Relaxed structures: P4mm BaTiO3(100) on P63/mmc WSe2(0001)

3 cells of BaTiO3(100) on 5 of WSe2(0001), with [011] along [1-100]; the film is strained by +1.0% and −3.1% in the plane and +1.6% along its normal. The learned potential PET-MAD placed the film on the substrate, for up to three pairs of terminations. DFT then relaxed up to 6 Å on each side of the interface, with the rest of the substrate held and the rest of the film rigid, and the same atoms of each slab alone.

The strained slab of P4mm BaTiO3(100) alone (15 Ba, 45 O and 15 Ti atoms), relaxed in r2SCAN+rVV10:
75
Lattice="0 5.7146 0 -8.2483 -2.8573 0 0 0 32" pbc="T T F"
O -6.802 -1.479 6.961
O -6.773 1.378 6.961
O -4.053 1.378 6.961
O -1.274 1.378 6.961
O -4.023 4.235 6.961
O -1.303 4.236 6.961
Ti -8.162 -2.702 7.095
Ti -5.412 0.155 7.095
Ti -2.663 3.012 7.095
Ba -8.162 0.081 8.924
Ba -2.663 0.081 8.924
Ba -5.412 2.938 8.924
O -5.412 0.027 8.96
O -8.162 2.884 8.96
O -2.663 2.884 8.96
Ti -8.162 -2.693 11.032
O -6.797 -1.423 10.986
Ti -5.413 0.165 11.032
O -6.779 1.433 10.985
O -4.048 1.434 10.986
O -1.28 1.433 10.985
Ti -2.663 3.022 11.032
O -4.029 4.29 10.985
O -1.298 4.291 10.986
O -8.162 -2.819 12.959
O -5.412 0.038 12.959
Ba -8.163 0.097 13.017
Ba -2.664 0.097 13.017
O -2.663 2.896 12.959
Ba -5.413 2.954 13.017
O -6.812 -1.423 14.995
O -6.796 1.439 14.994
O -4.063 1.434 14.995
O -1.297 1.439 14.994
O -4.046 4.297 14.994
O -1.314 4.292 14.995
Ti -8.136 -2.705 15.088
Ti -5.387 0.153 15.088
Ti -2.638 3.01 15.088
O -8.162 -2.819 16.998
O -5.412 0.038 16.998
O -2.663 2.896 16.998
Ba -8.163 0.097 17.056
Ba -2.664 0.097 17.056
Ba -5.413 2.954 17.056
O -6.812 -1.423 19.034
O -6.796 1.439 19.033
O -4.063 1.434 19.034
O -1.297 1.439 19.033
O -4.046 4.297 19.033
O -1.314 4.292 19.034
Ti -8.136 -2.705 19.126
Ti -5.387 0.153 19.126
Ti -2.638 3.01 19.126
O -8.161 -2.808 21.047
O -5.411 0.05 21.047
O -2.662 2.907 21.047
Ba -8.155 0.086 21.056
Ba -2.656 0.086 21.056
Ba -5.405 2.943 21.056
Ti -8.164 -2.756 23.148
O -6.788 -1.376 23.112
O -4.03 -1.378 23.112
Ti -5.415 0.102 23.148
O -6.779 1.479 23.112
O -4.038 1.481 23.112
O -1.28 1.479 23.112
Ti -2.665 2.959 23.148
O -1.289 4.339 23.112
O -8.159 -2.802 25.035
Ba -8.159 0.08 25.007
O -5.41 0.055 25.035
Ba -2.66 0.08 25.007
Ba -5.41 2.938 25.007
O -2.661 2.912 25.035

The interface (15 Ba, 45 O, 40 Se, 15 Ti and 20 W atoms), relaxed in r2SCAN+rVV10:
135
Lattice="0 5.7146 0 -8.2483 -2.8573 0 0 0 57.6" pbc="T T F"
Se -6.592 -1.912 6.596
Se -8.242 0.946 6.596
Se -4.942 0.946 6.596
Se -1.643 0.946 6.596
Se -3.293 3.803 6.596
W -8.245 -0.959 8.259
W -4.945 -0.959 8.259
W -6.595 1.898 8.259
W -3.296 1.898 8.259
W -1.646 4.755 8.259
Se -6.595 -1.912 9.92
Se -8.245 0.945 9.92
Se -4.945 0.945 9.92
Se -1.646 0.945 9.92
Se -3.296 3.802 9.92
Se -4.949 -0.952 13.236
Se -6.599 1.905 13.236
Se -3.299 1.905 13.236
Se 0 1.905 13.236
Se -1.65 4.762 13.236
W -6.599 -1.905 14.902
W -4.949 0.952 14.902
W -1.65 0.952 14.902
W -3.299 3.81 14.902
W 0 3.81 14.902
Se -4.949 -0.952 16.568
Se -6.599 1.905 16.568
Se -3.299 1.905 16.568
Se 0 1.905 16.568
Se -1.65 4.762 16.568
Se -6.599 -1.905 19.778
Se -4.949 0.952 19.778
Se -1.65 0.952 19.778
Se -3.299 3.81 19.778
Se 0 3.81 19.778
W -4.949 -0.952 21.444
W -6.599 1.905 21.444
W -3.299 1.905 21.444
W 0 1.905 21.444
W -1.65 4.762 21.444
Se -6.599 -1.905 23.11
Se -4.949 0.952 23.11
Se -1.65 0.952 23.11
Se -3.299 3.81 23.11
Se 0 3.81 23.11
Se -4.966 -0.909 26.393
Se -6.617 1.947 26.392
Se -3.318 1.947 26.396
Se -0.019 1.947 26.392
Se -1.67 4.805 26.394
W -6.616 -1.861 28.058
W -4.969 0.994 28.061
W -1.666 0.995 28.061
W -3.318 3.854 28.061
W -0.02 3.853 28.058
Se -4.971 -0.912 29.729
Se -3.318 1.94 29.724
Se -6.623 1.956 29.723
Se -0.012 1.954 29.724
Se -1.666 4.801 29.729
O -3.42 0.533 32.978
Ba -6.165 0.564 33.007
Ba -0.667 0.566 33.005
O -6.169 3.401 32.979
Ba -3.416 3.437 33.001
O -0.67 3.4 32.979
O -7.542 -0.89 34.903
O -4.799 -0.892 34.905
Ti -3.412 0.592 34.894
O -7.548 1.965 34.903
O -4.791 1.968 34.9
O -2.05 1.967 34.9
Ti -6.161 3.447 34.893
Ti -0.663 3.448 34.893
O -2.042 4.825 34.905
O -3.421 0.539 36.94
Ba -6.164 0.575 36.928
Ba -0.664 0.575 36.928
O -6.17 3.394 36.942
Ba -3.414 3.433 36.928
O -0.672 3.394 36.942
O -7.55 -0.914 38.89
O -4.818 -0.919 38.891
O -7.567 1.938 38.891
O -4.801 1.943 38.89
O -2.068 1.938 38.891
O -2.052 4.801 38.89
Ti -3.392 0.656 38.983
Ti -6.142 3.514 38.983
Ti -0.643 3.514 38.983
O -3.417 0.542 40.893
O -6.167 3.4 40.893
O -0.668 3.4 40.893
Ba -6.168 0.6 40.951
Ba -0.669 0.6 40.951
Ba -3.419 3.458 40.951
O -7.55 -0.914 42.928
O -4.818 -0.919 42.929
O -7.567 1.938 42.929
O -4.801 1.943 42.928
O -2.068 1.938 42.929
O -2.052 4.801 42.928
Ti -3.392 0.656 43.022
Ti -6.142 3.514 43.022
Ti -0.643 3.514 43.022
O -3.417 0.542 44.932
O -6.167 3.4 44.932
O -0.668 3.4 44.932
Ba -6.168 0.6 44.99
Ba -0.669 0.6 44.99
Ba -3.419 3.458 44.99
O -7.529 -0.912 46.96
O -4.808 -0.911 46.959
Ti -3.419 0.67 46.983
O -7.557 1.946 46.959
O -4.78 1.945 46.96
O -2.058 1.946 46.959
Ti -6.168 3.527 46.983
Ti -0.669 3.527 46.983
O -2.031 4.802 46.96
O -3.418 0.545 48.958
Ba -6.168 0.598 49.042
Ba -0.669 0.598 49.042
O -6.168 3.402 48.958
O -0.669 3.402 48.958
Ba -3.418 3.456 49.042
Ti -3.419 0.694 50.869
Ti -6.168 3.551 50.869
Ti -0.67 3.551 50.869
O -7.519 -0.965 50.984
O -4.81 -0.964 50.982
O -7.56 1.893 50.982
O -4.77 1.892 50.984
O -2.061 1.893 50.982
O -2.02 4.749 50.984

The strained slab of P4mm BaTiO3(100) alone (15 Ba, 45 O and 15 Ti atoms), relaxed in r2SCAN+rVV10:
75
Lattice="0 5.7146 0 -8.2483 -2.8573 0 0 0 32" pbc="T T F"
O -3.42 0.545 7.002
Ba -6.165 0.566 7.031
Ba -0.665 0.566 7.031
O -6.169 3.402 7.002
Ba -3.416 3.423 7.031
O -0.67 3.403 7.002
O -7.542 -0.884 8.923
O -4.798 -0.886 8.923
Ti -3.412 0.583 8.917
O -7.548 1.972 8.923
O -4.793 1.973 8.923
O -2.049 1.972 8.923
Ti -6.161 3.44 8.917
Ti -0.662 3.44 8.917
O -2.043 4.831 8.923
O -3.421 0.541 10.963
Ba -6.163 0.576 10.951
Ba -0.664 0.576 10.951
O -6.17 3.398 10.963
Ba -3.413 3.433 10.951
O -0.672 3.398 10.963
O -7.551 -0.912 12.912
O -4.818 -0.917 12.913
O -7.567 1.94 12.913
O -4.801 1.945 12.912
O -2.068 1.94 12.913
O -2.052 4.802 12.912
Ti -3.392 0.658 13.006
Ti -6.142 3.516 13.006
Ti -0.643 3.516 13.006
O -3.417 0.544 14.916
O -6.167 3.402 14.916
O -0.668 3.402 14.916
Ba -6.168 0.602 14.974
Ba -0.669 0.602 14.974
Ba -3.419 3.46 14.974
O -7.551 -0.912 16.951
O -4.818 -0.917 16.952
Ti -3.392 0.658 17.044
O -7.567 1.94 16.952
O -4.801 1.945 16.951
O -2.068 1.94 16.952
Ti -6.142 3.516 17.044
Ti -0.643 3.516 17.044
O -2.052 4.802 16.951
O -3.417 0.544 18.955
Ba -6.168 0.602 19.012
Ba -0.669 0.602 19.012
O -6.167 3.402 18.955
O -0.668 3.402 18.955
Ba -3.419 3.46 19.012
O -7.53 -0.91 20.983
O -4.808 -0.909 20.982
Ti -3.419 0.672 21.005
O -7.557 1.948 20.982
O -4.78 1.947 20.983
O -2.058 1.948 20.982
Ti -6.168 3.529 21.005
Ti -0.669 3.529 21.005
O -2.031 4.804 20.983
O -3.418 0.547 22.981
O -6.168 3.404 22.981
O -0.669 3.404 22.981
Ba -6.168 0.6 23.065
Ba -0.669 0.6 23.065
Ba -3.418 3.457 23.065
Ti -3.419 0.696 24.892
Ti -6.168 3.553 24.892
Ti -0.67 3.553 24.892
O -7.519 -0.963 25.007
O -4.81 -0.963 25.005
O -7.56 1.895 25.005
O -4.77 1.894 25.007
O -2.061 1.895 25.005
O -2.02 4.751 25.007
